Relaxed surfaces of In3Al5O12 (Ia-3d)

Miller indices refer to the conventional cell with roughly a = 12.0 Å. A slab's termination, or an adsorbate's site, needn't be the most stable one. Unless it was free, the lattice is the bulk crystal's, which may come from another functional.

A (100) slab with Al3In5O12 beyond the crystal's formula (Al38In26O96), relaxed in r2SCAN:
160
Lattice="11.8337 0 0 0 11.8337 0 0 0 26.1737" pbc="T T F"
O 11.512 0.919 7.352
In 0 2.958 7.402
O 0.321 4.997 7.352
O 6.238 6.836 7.352
In 5.917 8.875 7.402
O 5.596 10.914 7.352
O 3.248 1.145 8.098
O 8.586 4.772 8.098
O 2.669 7.062 8.098
O 9.165 10.689 8.098
O 7.222 2.225 8.325
O 4.611 3.692 8.325
O 10.528 8.142 8.325
O 1.306 9.608 8.325
Al 10.392 0.087 8.499
Al 1.442 5.83 8.499
Al 7.359 6.004 8.499
Al 4.475 11.747 8.499
In 7.461 0.09 8.74
In 4.373 5.826 8.74
In 10.289 6.007 8.74
In 1.544 11.743 8.74
Al 3.077 2.878 8.851
Al 8.757 3.039 8.851
Al 2.84 8.795 8.851
Al 8.994 8.955 8.851
O 1.257 2.415 9.025
O 10.576 3.501 9.025
O 4.659 8.332 9.025
O 7.174 9.418 9.025
O 9.327 1.262 9.257
O 2.507 4.655 9.257
O 8.423 7.179 9.257
O 3.41 10.571 9.257
O 5.573 0.534 9.743
O 6.261 5.383 9.743
O 0.344 6.45 9.743
O 11.49 11.3 9.743
In 5.917 2.958 9.889
In 0 8.875 9.889
Al 0 2.958 10.168
Al 5.917 8.875 10.168
O 3.636 2.585 10.528
O 8.197 3.332 10.528
O 2.28 8.501 10.528
O 9.553 9.249 10.528
O 1.793 0.322 10.983
O 10.04 5.595 10.983
O 4.124 6.239 10.983
O 7.71 11.512 10.983
O 11.237 1.772 11.289
O 0.597 4.145 11.289
O 6.514 7.688 11.289
O 5.32 10.062 11.289
Al 5.91 0.008 11.579
In 8.858 1.507 11.647
In 2.975 4.41 11.647
Al 0.007 5.925 11.579
Al 5.923 5.908 11.579
In 8.892 7.424 11.647
In 2.942 10.327 11.647
Al 11.827 11.825 11.579
Al 2.966 1.444 11.659
Al 8.868 4.473 11.659
Al 2.951 7.361 11.659
Al 8.883 10.39 11.659
O 6.498 1.757 11.921
O 5.336 4.16 11.921
O 11.253 7.674 11.921
O 0.581 10.077 11.921
O 4.149 0.304 12.242
O 7.685 5.612 12.242
O 1.768 6.221 12.242
O 10.066 11.529 12.242
O 2.333 2.595 12.811
O 9.501 3.322 12.811
O 3.584 8.512 12.811
O 8.25 9.239 12.811
In 0 2.958 13.087
Al 5.917 2.958 13.087
Al 0 8.875 13.087
In 5.917 8.875 13.087
O 0.364 0.626 13.363
O 11.47 5.291 13.363
O 5.553 6.542 13.363
O 6.28 11.208 13.363
O 8.571 1.191 13.932
O 3.263 4.726 13.932
O 9.18 7.107 13.932
O 2.654 10.643 13.932
O 4.715 2.377 14.252
O 7.119 3.539 14.252
O 1.202 8.294 14.252
O 10.632 9.456 14.252
In 4.466 0.017 14.526
Al 7.431 0.007 14.515
In 1.451 5.934 14.526
Al 4.402 5.91 14.515
In 7.368 5.9 14.526
Al 10.319 5.924 14.515
Al 1.514 11.826 14.515
In 10.382 11.817 14.526
Al 2.967 2.965 14.595
Al 8.867 2.952 14.595
Al 2.95 8.882 14.595
Al 8.884 8.869 14.595
O 10.647 2.361 14.884
O 1.187 3.555 14.884
O 7.104 8.278 14.884
O 4.73 9.472 14.884
O 2.636 1.165 15.19
O 9.197 4.752 15.19
O 3.28 7.082 15.19
O 8.553 10.669 15.19
O 6.291 0.678 15.646
O 5.543 5.239 15.646
O 11.46 6.595 15.646
O 0.374 11.156 15.646
Al 0 2.958 16.006
Al 5.917 8.875 16.006
In 5.917 2.958 16.285
In 0 8.875 16.285
O 8.342 2.614 16.431
O 3.492 3.302 16.431
O 9.409 8.531 16.431
O 2.425 9.219 16.431
O 10.137 0.452 16.916
O 1.696 5.465 16.916
O 7.613 6.369 16.916
O 4.221 11.382 16.916
O 0.543 1.701 17.148
O 11.291 4.216 17.148
O 5.374 7.618 17.148
O 6.46 10.133 17.148
Al 5.997 0.119 17.323
Al 5.837 5.798 17.323
Al 11.754 6.035 17.323
Al 0.08 11.715 17.323
In 3.049 1.414 17.433
In 8.785 4.503 17.433
In 2.868 7.331 17.433
In 8.966 10.42 17.433
Al 8.962 1.517 17.675
Al 2.872 4.4 17.675
Al 8.788 7.433 17.675
Al 3.045 10.317 17.675
O 5.184 1.653 17.848
O 6.65 4.264 17.848
O 0.733 7.57 17.848
O 11.101 10.181 17.848
O 7.731 0.29 18.076
O 4.103 5.627 18.076
O 10.02 6.207 18.076
O 1.814 11.544 18.076
O 9.795 2.637 18.821
In 0 2.958 18.772
O 2.039 3.28 18.821
O 7.956 8.554 18.821
In 5.917 8.875 18.772
O 3.878 9.197 18.821

A (100) slab with AlIn5O12 beyond the crystal's formula (Al96In62O240), relaxed in r2SCAN:
398
Lattice="11.8337 0 0 0 23.6673 0 0 0 29.7203" pbc="T T F"
O 9.05 19.89 7.161
O 6.728 5.762 7.601
O 5.039 11.647 7.609
O 0.871 12.018 7.622
In 8.917 17.898 7.632
O 0.165 0.065 7.675
In 8.79 5.952 7.698
O 10.85 6.233 7.709
In 2.955 11.828 7.712
O 11.106 17.885 7.749
O 5.617 23.544 7.662
O 6.797 17.475 7.759
O 4.568 3.406 8.292
O 7.14 9.184 8.346
O 10.594 14.449 8.341
O 1.351 20.288 8.325
O 10.604 2.728 8.372
O 1.144 8.557 8.399
O 4.734 15.077 8.383
O 7.115 20.987 8.456
O 2.011 4.504 8.611
Al 5.94 4.452 8.608
Al 5.858 10.383 8.637
O 3.898 19.159 8.632
O 8.637 0.978 8.657
O 9.656 10.556 8.659
O 8.092 13.079 8.662
Al 0.042 13.277 8.651
O 2.331 16.614 8.733
Al 0.009 19.217 8.697
Al 11.643 1.341 8.789
In 5.69 1.534 8.844
O 7.132 3.141 8.814
O 3.586 7.028 8.772
Al 11.718 7.37 8.811
Al 5.977 16.285 8.802
Al 6.017 22.315 8.814
Al 8.831 20.507 8.871
In 0.313 22.131 8.903
Al 8.891 2.743 9.044
Al 2.94 2.976 9.046
In 11.766 4.379 8.994
In 5.822 7.401 8.99
O 4.603 9.227 8.999
In 11.83 10.343 9.034
In 5.902 13.314 9.034
In 0.076 16.276 8.952
In 5.995 19.209 8.985
Al 2.862 8.692 9.118
O 1.289 14.433 9.053
Al 8.934 14.656 9.113
Al 3.036 14.956 9.113
O 10.661 20.541 9.121
Al 2.985 20.687 9.076
Al 8.79 9.012 9.155
O 9.353 16.466 9.246
O 9.24 4.637 9.282
O 2.417 10.564 9.329
O 3.478 13.073 9.344
O 3.603 1.316 9.358
O 1.182 2.338 9.423
O 8.325 7.189 9.366
O 2.372 22.38 9.354
O 7.134 15.156 9.524
O 8.306 18.923 9.523
O 4.71 21.302 9.497
O 10.569 8.47 9.573
O 5.546 5.467 10.019
O 0.498 6.267 10.046
O 6.338 11.396 10.021
O 11.374 12.255 10.024
O 5.365 17.339 10.088
O 0.499 18.214 10.089
O 11.072 0.337 10.169
In 2.816 5.788 10.231
In 8.884 11.835 10.22
In 3.037 17.87 10.225
O 6.597 23.33 10.156
Al 2.97 0.022 10.309
In 8.838 23.664 10.446
Al 8.819 5.878 10.467
Al 2.952 11.811 10.487
Al 8.889 17.625 10.493
O 8.68 21.388 10.595
O 9.062 2.447 10.825
O 3.23 3.619 10.768
O 8.483 9.577 10.83
O 9.222 14.136 10.827
O 2.681 20.053 10.788
O 2.654 8.326 10.863
O 3.238 15.338 10.853
O 5.659 1.864 11.243
O 11.498 4.095 11.235
O 6.18 7.73 11.232
O 11.537 15.942 11.21
O 6.265 19.554 11.236
O 0.341 10.091 11.282
O 5.559 13.571 11.291
O 0.318 21.858 11.261
O 1.754 0.59 11.517
O 4.157 23.131 11.538
O 7.664 5.255 11.617
O 10.03 6.448 11.579
O 4.113 11.14 11.605
O 1.789 12.468 11.606
O 7.692 17.05 11.619
O 10.063 18.314 11.596
Al 5.885 5.87 11.843
Al 0.019 17.79 11.843
Al 7.451 20.753 11.778
Al 5.941 0.025 11.86
In 1.455 2.865 11.885
Al 4.433 2.962 11.88
Al 10.335 2.961 11.921
Al 11.81 5.927 11.87
Al 7.339 8.865 11.938
In 10.335 8.924 11.929
Al 5.889 11.76 11.862
Al 0.016 11.889 11.864
In 7.392 14.76 11.93
Al 10.395 14.802 11.934
Al 5.921 17.718 11.866
Al 1.497 20.716 11.902
In 4.494 20.781 11.869
Al 11.807 23.661 11.864
Al 1.44 8.909 11.969
Al 4.443 14.748 11.962
In 1.496 14.87 12.047
In 10.379 20.762 11.972
In 7.375 2.937 12.084
In 4.384 8.789 12.089
O 1.728 5.346 12.173
O 4.141 6.473 12.175
O 10.09 11.282 12.151
O 7.654 12.363 12.155
O 1.752 17.166 12.194
O 4.183 18.334 12.176
O 7.701 0.628 12.297
O 10.067 23.003 12.315
O 11.466 1.762 12.521
O 0.27 7.714 12.49
O 11.542 13.636 12.543
O 5.578 15.946 12.543
O 0.335 19.554 12.537
O 6.313 21.916 12.465
O 5.542 4.141 12.561
O 6.199 10.016 12.588
O 8.555 20.162 13.028
O 3.305 2.316 13.071
O 9.253 3.59 13.145
O 8.526 8.241 13.076
O 9.267 15.439 13.121
O 2.643 21.38 13.064
O 2.539 9.518 13.19
O 3.316 14.131 13.155
Al 2.93 5.911 13.325
Al 8.881 11.836 13.303
Al 2.974 17.756 13.296
In 2.976 0.01 13.353
In 8.868 5.914 13.388
In 2.937 11.82 13.444
In 8.891 17.729 13.419
Al 8.881 23.657 13.41
O 6.5 6.285 13.649
O 6.561 18.097 13.645
O 5.319 0.354 13.657
O 11.244 5.569 13.665
O 0.593 11.499 13.7
O 5.284 12.156 13.671
O 11.242 17.408 13.671
O 0.623 23.329 13.66
O 1.187 3.273 14.231
O 10.64 9.227 14.245
O 7.11 14.435 14.204
O 4.776 20.393 14.174
O 7.094 2.62 14.255
O 4.673 8.506 14.281
O 1.176 15.137 14.257
O 10.666 21.026 14.292
O 2.365 18.955 14.444
O 9.516 1.179 14.531
O 3.535 4.739 14.504
O 2.303 7.095 14.489
O 8.309 10.66 14.505
O 9.496 13.032 14.463
O 3.575 16.569 14.462
O 8.25 22.48 14.549
Al 0.02 4.434 14.848
Al 5.92 13.299 14.839
In 5.925 16.287 14.834
In 0.04 19.215 14.829
Al 5.93 19.23 14.826
Al 3.013 20.726 14.799
In 5.94 22.208 14.845
In 0.031 1.449 14.863
Al 5.897 1.483 14.872
Al 2.958 2.958 14.86
Al 8.875 2.958 14.86
In 5.885 4.467 14.857
Al 5.899 7.388 14.865
In 11.811 7.376 14.876
Al 2.904 8.859 14.921
Al 8.875 8.88 14.86
In 5.876 10.369 14.891
Al 11.82 10.354 14.894
In 11.825 13.297 14.886
Al 2.958 14.792 14.86
Al 8.875 14.792 14.86
Al 11.83 16.285 14.881
Al 8.875 20.704 14.861
Al 0.018 22.196 14.855
O 2.382 1.178 15.216
O 8.235 4.738 15.189
O 9.5 7.104 15.171
O 9.441 18.924 15.215
O 3.614 22.489 15.231
O 3.552 10.629 15.276
O 2.342 13.015 15.258
O 8.255 16.553 15.258
O 7.084 8.558 15.429
O 1.244 21.079 15.439
O 4.73 2.644 15.489
O 10.657 3.297 15.465
O 1.141 9.191 15.546
O 4.74 14.448 15.463
O 10.64 15.149 15.516
O 7.111 20.357 15.475
O 6.509 12.177 16.049
O 0.632 17.429 16.049
O 5.324 18.085 16.02
O 6.506 0.348 16.055
O 0.598 5.563 16.064
O 5.294 6.255 16.061
O 11.19 11.487 16.075
O 11.25 23.299 16.072
In 8.883 0.003 16.332
Al 8.87 5.927 16.311
In 8.86 11.855 16.301
In 2.979 17.764 16.276
Al 2.987 0.006 16.396
In 2.94 5.907 16.367
Al 2.942 11.828 16.424
Al 8.869 17.749 16.417
O 3.378 20.066 16.53
O 8.497 2.326 16.576
O 2.612 3.601 16.649
O 8.483 14.145 16.599
O 2.601 15.453 16.565
O 9.225 21.343 16.644
O 3.274 8.204 16.657
O 9.195 9.422 16.692
O 11.551 19.568 17.132
O 0.375 1.775 17.16
O 6.284 4.155 17.199
O 5.582 10.03 17.183
O 0.339 13.639 17.177
O 6.209 15.948 17.177
O 5.647 21.87 17.23
O 11.438 7.669 17.255
O 10.05 5.289 17.423
O 7.683 6.581 17.405
O 4.189 0.57 17.547
O 1.734 11.25 17.544
O 4.164 12.418 17.526
O 1.776 23.111 17.545
In 10.376 2.98 17.636
O 10.096 17.222 17.565
O 7.661 18.302 17.569
In 1.532 20.795 17.631
In 7.372 8.822 17.748
In 4.421 14.715 17.673
Al 1.484 2.955 17.84
Al 7.416 2.956 17.799
In 4.462 3.052 17.835
Al 4.42 8.869 17.818
Al 1.474 14.836 17.758
Al 7.356 14.782 17.787
In 10.359 14.825 17.79
Al 4.477 20.675 17.751
In 7.415 20.661 17.791
Al 10.412 20.719 17.782
Al 0.032 0.047 17.877
Al 5.944 5.923 17.857
Al 11.81 5.892 17.86
In 1.423 8.803 17.851
Al 10.3 8.831 17.942
Al 5.898 11.794 17.877
Al 11.829 11.866 17.854
Al 5.901 17.695 17.856
Al 0.028 17.824 17.858
Al 5.941 23.657 17.85
O 10.087 0.662 18.103
O 7.687 11.27 18.124
O 10.059 12.534 18.101
O 4.127 17.116 18.114
O 1.803 18.445 18.115
O 7.721 23.136 18.141
O 4.163 5.327 18.204
O 1.76 6.454 18.182
O 0.357 16.014 18.429
O 5.576 19.493 18.439
O 6.253 1.822 18.485
O 0.258 4.053 18.477
O 5.599 7.726 18.46
O 11.485 10.03 18.484
O 6.213 13.642 18.511
O 11.57 21.854 18.489
O 8.688 3.47 18.895
O 3.235 9.531 18.932
O 2.678 14.246 18.868
O 8.528 15.448 18.893
O 9.267 20.007 18.89
O 3.263 21.259 18.857
O 2.686 2.298 18.952
O 9.07 8.196 19.126
Al 8.861 11.959 19.228
Al 2.965 17.774 19.233
Al 8.932 0.039 19.254
In 8.913 5.92 19.275
Al 2.947 5.895 19.411
In 3.101 0.129 19.489
In 2.879 11.714 19.495
In 8.867 17.749 19.5
O 6.679 5.58 19.551
O 11.154 6.254 19.564
O 5.417 11.37 19.631
O 0.552 12.245 19.632
O 0.371 0.45 19.701
O 6.377 17.329 19.697
O 11.412 18.188 19.699
O 5.419 23.317 19.674
O 7.181 21.114 20.148
O 1.207 8.282 20.223
O 9.444 10.661 20.198
O 10.616 14.428 20.197
O 4.735 3.579 20.298
O 8.511 1.28 20.439
O 2.313 4.601 20.362
O 3.544 7.205 20.367
O 2.439 16.511 20.377
O 3.5 19.02 20.391
O 9.426 22.395 20.354
O 8.397 13.118 20.474
Al 2.932 8.897 20.644
O 7.089 9.043 20.599
Al 2.881 14.628 20.607
Al 8.816 14.928 20.608
Al 8.96 20.573 20.566
Al 3.054 20.892 20.603
In 5.984 1.538 20.727
Al 2.977 2.941 20.675
Al 8.859 3.174 20.676
In 11.756 10.376 20.736
O 4.628 15.151 20.667
In 0.015 16.27 20.686
In 5.921 19.241 20.687
O 1.314 20.357 20.722
In 0.094 22.183 20.73
In 5.604 7.453 20.817
Al 8.92 9.077 20.849
In 5.841 13.308 20.768
O 10.619 2.776 20.906
In 0.227 4.383 20.876
Al 6.107 4.576 20.932
Al 11.734 7.269 20.907
Al 11.774 13.299 20.918
Al 6.032 22.214 20.91
O 2.331 22.556 20.948
Al 5.908 10.368 21.023
O 3.586 12.97 20.987
O 3.905 1.413 21.11
Al 11.811 1.465 21.112
O 9.114 4.939 21.063
O 2.018 10.425 21.088
Al 5.875 16.307 21.069
O 9.658 16.506 21.058
O 8.095 19.028 21.062
Al 0.059 19.201 21.083
O 7.146 3.189 21.348
O 10.636 8.597 21.264
O 1.183 14.507 21.337
O 4.773 21.028 21.321
O 1.349 2.511 21.428
O 4.566 9.296 21.395
O 7.156 15.135 21.379
O 10.611 20.4 21.374
O 5.752 5.852 22.045
O 6.644 11.699 21.971
O 10.954 12.109 21.961
In 2.962 17.756 22.008
O 6.9 23.351 22.011
In 8.961 23.633 22.022
O 11.023 0.155 22.119
O 0.3 6.04 22.058
In 8.833 11.686 22.088
O 5.046 17.566 22.098
O 0.877 17.937 22.111
O 8.7 9.694 22.56

A (100) slab with AlIn5O12 beyond the crystal's formula (Al96In62O240, net moment 6 μB), relaxed in r2SCAN:
398
Lattice="11.8337 0 0 0 23.6673 0 0 0 29.7203" pbc="T T F"
O 9.013 19.927 7.116
O 6.75 5.73 7.577
O 5.059 11.675 7.605
O 0.905 12.087 7.625
O 0.178 0.091 7.713
In 8.799 5.961 7.684
O 10.858 6.214 7.724
In 2.978 11.846 7.709
In 8.916 17.853 7.663
O 11.062 17.908 7.701
O 5.642 23.528 7.688
O 6.815 17.497 7.758
O 4.568 3.405 8.295
O 7.141 9.187 8.338
O 1.367 20.269 8.315
O 10.584 2.698 8.392
O 1.147 8.551 8.401
O 10.619 14.471 8.353
O 4.736 15.099 8.398
O 7.161 20.988 8.437
O 8.708 0.973 8.576
Al 5.962 4.435 8.596
O 2.024 4.521 8.58
Al 5.869 10.399 8.632
O 9.676 10.535 8.632
O 3.891 19.126 8.619
O 8.114 13.087 8.666
Al 0.062 13.294 8.691
O 2.293 16.6 8.733
Al 0.003 19.218 8.661
Al 11.666 1.342 8.841
In 5.591 1.536 8.813
O 7.135 3.078 8.781
O 3.616 7.045 8.78
Al 11.726 7.361 8.823
Al 5.986 16.302 8.811
Al 6.053 22.308 8.834
Al 8.841 20.533 8.919
In 0.352 22.119 8.855
In 11.806 4.356 8.999
In 5.811 7.41 8.983
O 4.606 9.261 8.998
In 11.826 10.336 9.026
In 5.94 13.336 9.03
In 0.045 16.286 8.988
In 5.977 19.243 9.01
O 10.652 20.565 8.969
Al 8.894 2.812 9.053
Al 2.91 3.003 9.052
Al 2.876 8.702 9.112
Al 8.802 9.012 9.14
Al 8.942 14.654 9.13
Al 3.035 14.958 9.14
Al 3.01 20.661 9.081
O 1.268 14.44 9.244
O 3.538 1.327 9.345
O 9.213 4.64 9.282
O 2.407 10.575 9.314
O 3.477 13.09 9.349
O 9.398 16.467 9.29
O 8.322 7.192 9.35
O 2.403 22.35 9.355
O 1.138 2.374 9.516
O 7.152 15.19 9.522
O 8.366 18.918 9.494
O 4.769 21.253 9.521
O 10.576 8.446 9.595
O 5.59 5.455 10.004
O 6.349 11.409 10.017
O 11.36 12.241 10.021
O 0.515 6.257 10.052
O 5.378 17.363 10.093
O 0.424 18.222 10.071
O 11.01 0.354 10.199
In 2.81 5.795 10.204
In 8.902 11.826 10.187
In 3.059 17.842 10.226
O 6.699 23.34 10.153
Al 2.965 0.01 10.305
In 8.86 0.002 10.507
Al 8.812 5.893 10.462
Al 2.95 11.814 10.479
Al 8.915 17.64 10.52
O 8.721 21.369 10.621
O 9.042 2.403 10.806
O 3.242 3.634 10.762
O 8.48 9.581 10.813
O 9.231 14.145 10.843
O 2.686 20.032 10.786
O 2.655 8.336 10.858
O 3.275 15.389 10.863
O 5.655 1.852 11.229
O 11.459 4.1 11.233
O 6.175 7.73 11.226
O 6.312 19.546 11.244
O 0.299 21.846 11.236
O 0.341 10.088 11.281
O 5.564 13.584 11.285
O 11.525 15.974 11.256
O 1.748 0.55 11.518
O 4.183 23.141 11.51
O 7.671 5.253 11.619
O 10.029 6.455 11.571
O 4.114 11.142 11.594
O 1.789 12.463 11.605
O 7.706 17.062 11.626
O 10.058 18.356 11.638
Al 5.883 5.866 11.83
Al 5.89 11.769 11.848
Al 7.468 20.757 11.805
Al 5.954 0.025 11.857
In 1.447 2.864 11.859
Al 10.325 2.94 11.909
Al 4.429 2.955 11.871
Al 11.807 5.916 11.867
Al 7.335 8.872 11.92
In 10.337 8.912 11.901
Al 0.012 11.884 11.86
In 7.398 14.757 11.931
Al 5.944 17.725 11.88
Al 0.02 17.806 11.855
Al 1.505 20.724 11.887
In 4.509 20.77 11.869
Al 11.805 23.649 11.875
Al 1.439 8.907 11.966
Al 4.456 14.759 11.973
Al 10.395 14.812 11.955
In 1.498 14.862 12.006
In 7.363 2.933 12.097
In 4.381 8.796 12.075
O 10.087 11.281 12.138
In 10.391 20.757 12.05
O 1.717 5.318 12.177
O 4.133 6.459 12.154
O 7.649 12.374 12.151
O 1.771 17.201 12.16
O 4.212 18.353 12.193
O 7.705 0.634 12.329
O 10.067 22.996 12.355
O 11.468 1.757 12.523
O 0.28 7.702 12.489
O 11.546 13.637 12.534
O 0.352 19.566 12.548
O 6.32 21.921 12.456
O 5.544 4.13 12.552
O 6.197 10.02 12.58
O 5.594 15.955 12.553
O 3.295 2.307 13.057
O 9.24 3.56 13.129
O 8.52 8.241 13.056
O 3.314 14.135 13.147
O 9.265 15.454 13.135
O 8.552 20.178 13.068
O 2.655 21.388 13.052
O 2.536 9.519 13.189
In 2.986 0.009 13.348
Al 2.927 5.9 13.313
Al 8.881 11.841 13.284
Al 2.984 17.766 13.292
In 8.869 5.914 13.371
In 2.936 11.822 13.439
In 8.886 17.73 13.446
Al 8.878 23.655 13.445
O 6.486 6.279 13.638
O 5.318 0.35 13.659
O 11.234 5.56 13.66
O 0.593 11.502 13.698
O 5.272 12.163 13.66
O 11.26 17.425 13.686
O 6.579 18.103 13.66
O 0.622 23.317 13.663
O 1.191 3.271 14.239
O 10.642 9.226 14.217
O 7.107 14.433 14.209
O 1.181 15.14 14.246
O 4.786 20.402 14.181
O 7.091 2.619 14.267
O 4.665 8.506 14.271
O 10.671 21.022 14.32
O 9.499 13.037 14.443
O 2.373 18.959 14.445
O 3.538 4.737 14.5
O 2.307 7.089 14.483
O 8.312 10.663 14.486
O 3.572 16.57 14.459
O 9.515 1.178 14.558
O 8.245 22.477 14.575
Al 0.024 4.435 14.843
Al 5.891 7.388 14.847
Al 8.879 8.884 14.825
Al 5.911 13.299 14.836
In 5.925 16.284 14.847
Al 5.936 19.232 14.838
Al 3.018 20.729 14.802
In 0.043 1.449 14.865
Al 5.892 1.482 14.877
Al 2.958 2.958 14.86
Al 8.875 2.958 14.86
In 5.874 4.467 14.855
In 11.815 7.375 14.85
Al 2.899 8.855 14.918
In 5.862 10.372 14.868
Al 11.815 10.352 14.882
In 11.825 13.3 14.874
Al 2.958 14.792 14.86
Al 8.875 14.792 14.86
Al 0.006 16.285 14.884
In 0.055 19.212 14.852
Al 8.871 20.7 14.895
Al 0.026 22.196 14.873
In 5.936 22.209 14.87
O 9.505 7.107 15.146
O 2.379 1.18 15.22
O 8.236 4.739 15.163
O 9.439 18.921 15.234
O 3.61 22.495 15.237
O 3.544 10.625 15.275
O 2.345 13.014 15.261
O 8.251 16.547 15.278
O 7.08 8.562 15.4
O 1.252 21.078 15.449
O 4.725 2.646 15.482
O 10.659 3.298 15.453
O 1.13 9.182 15.539
O 4.736 14.445 15.475
O 10.643 15.151 15.512
O 7.108 20.358 15.503
O 6.491 12.159 16.035
O 5.324 18.082 16.023
O 6.516 0.357 16.06
O 0.599 5.566 16.061
O 5.295 6.267 16.057
O 11.172 11.481 16.061
O 0.645 17.421 16.06
O 11.265 23.306 16.082
In 8.882 0.003 16.349
Al 8.873 5.929 16.275
In 8.864 11.854 16.275
In 2.981 17.762 16.281
Al 2.99 0.017 16.407
In 2.93 5.907 16.372
Al 2.933 11.818 16.429
Al 8.87 17.744 16.436
O 3.381 20.065 16.531
O 8.511 2.356 16.591
O 8.485 14.13 16.586
O 2.603 15.449 16.573
O 2.622 3.61 16.663
O 3.262 8.196 16.668
O 9.199 9.406 16.652
O 9.23 21.343 16.664
O 11.554 19.564 17.141
O 0.373 1.787 17.169
O 6.283 4.16 17.197
O 5.565 10.018 17.172
O 0.323 13.63 17.167
O 6.204 15.947 17.187
O 5.637 21.882 17.231
O 11.43 7.663 17.264
O 10.046 5.283 17.392
O 7.684 6.588 17.365
O 4.2 0.598 17.544
O 1.705 11.231 17.527
In 10.387 2.984 17.623
O 4.146 12.383 17.56
O 10.102 17.21 17.569
O 7.663 18.304 17.582
In 1.536 20.788 17.645
O 1.784 23.126 17.567
In 7.359 8.827 17.67
In 4.419 14.722 17.714
Al 1.46 14.825 17.748
Al 1.488 2.962 17.849
Al 7.426 2.977 17.811
Al 5.945 5.936 17.845
Al 4.412 8.861 17.833
Al 11.807 11.859 17.84
Al 7.355 14.772 17.765
In 10.352 14.828 17.789
Al 4.478 20.677 17.754
In 7.413 20.672 17.819
Al 10.415 20.712 17.8
Al 5.943 0.001 17.853
Al 0.034 0.051 17.89
In 4.47 3.053 17.861
Al 11.797 5.892 17.864
In 1.408 8.814 17.852
Al 10.282 8.828 17.915
Al 5.897 11.778 17.865
Al 5.905 17.7 17.86
Al 0.027 17.815 17.872
O 10.08 0.664 18.101
O 7.692 11.228 18.083
O 10.045 12.522 18.094
O 4.128 17.122 18.115
O 1.803 18.442 18.127
O 7.721 23.129 18.149
O 4.169 5.367 18.202
O 1.734 6.443 18.211
O 0.353 16 18.436
O 5.576 19.497 18.439
O 6.292 1.817 18.488
O 0.262 4.065 18.492
O 5.618 7.739 18.484
O 11.439 10.038 18.476
O 6.226 13.61 18.464
O 11.575 21.854 18.495
O 8.708 3.514 18.914
O 3.231 9.552 18.934
O 2.642 14.195 18.857
O 8.519 15.439 18.877
O 9.27 20.004 18.907
O 3.262 21.248 18.862
O 2.675 2.283 18.958
O 9.03 8.215 19.099
In 8.891 5.915 19.213
Al 8.836 11.944 19.201
Al 2.967 17.77 19.242
Al 8.939 0.024 19.259
Al 2.952 5.907 19.416
In 3.107 0.122 19.516
O 6.74 5.562 19.522
In 2.858 11.742 19.495
In 8.849 17.758 19.533
O 11.052 6.244 19.567
O 5.492 11.362 19.649
O 0.538 12.221 19.627
O 0.327 0.462 19.716
O 6.39 17.343 19.699
O 11.402 18.175 19.704
O 5.402 23.327 19.668
O 7.174 21.138 20.125
O 4.779 3.542 20.204
O 1.148 8.332 20.199
O 9.384 10.666 20.226
O 10.599 14.394 20.198
O 8.538 1.277 20.438
O 2.379 4.59 20.375
O 3.514 7.234 20.365
O 8.352 13.117 20.43
O 2.44 16.494 20.371
O 3.51 19.009 20.406
O 9.428 22.393 20.37
O 4.649 15.144 20.476
Al 2.907 8.923 20.639
Al 2.882 14.626 20.58
Al 8.808 14.93 20.59
Al 8.948 20.572 20.58
Al 3.04 20.882 20.608
In 5.944 1.561 20.721
Al 3.007 2.914 20.668
Al 8.856 3.105 20.667
In 11.774 10.341 20.71
In 5.872 13.299 20.732
In 11.811 16.248 20.691
In 5.925 19.248 20.694
O 1.311 20.323 20.722
In 0.106 22.174 20.737
O 7.098 9.019 20.751
Al 8.91 9.051 20.801
O 10.615 2.839 20.939
In 0.326 4.381 20.907
Al 6.084 4.575 20.88
Al 11.698 7.276 20.886
In 5.564 7.465 20.865
Al 11.764 13.282 20.909
Al 6.024 22.223 20.898
O 2.301 22.539 20.94
O 3.624 12.984 20.988
Al 5.855 16.29 21.029
O 3.893 1.396 21.14
Al 11.788 1.482 21.124
O 9.042 4.944 21.144
Al 5.914 10.366 21.059
O 2.026 10.458 21.101
O 9.637 16.497 21.054
O 8.074 19.049 21.088
Al 0.048 19.185 21.088
O 7.166 3.219 21.328
O 10.589 8.596 21.283
O 1.181 14.486 21.322
O 4.769 21.033 21.319
O 1.348 2.512 21.425
O 4.549 9.315 21.405
O 7.131 15.113 21.367
O 10.609 20.398 21.382
O 5.739 5.826 22.007
O 0.274 6.056 22.032
O 6.688 11.676 22.019
O 10.936 12.087 21.962
In 2.939 17.739 22.012
O 6.893 23.37 21.996
In 8.952 23.623 22.036
O 11.001 0.187 22.143
In 8.834 11.731 22.057
O 5.012 17.497 22.095
O 0.858 17.909 22.115
O 8.737 9.657 22.605
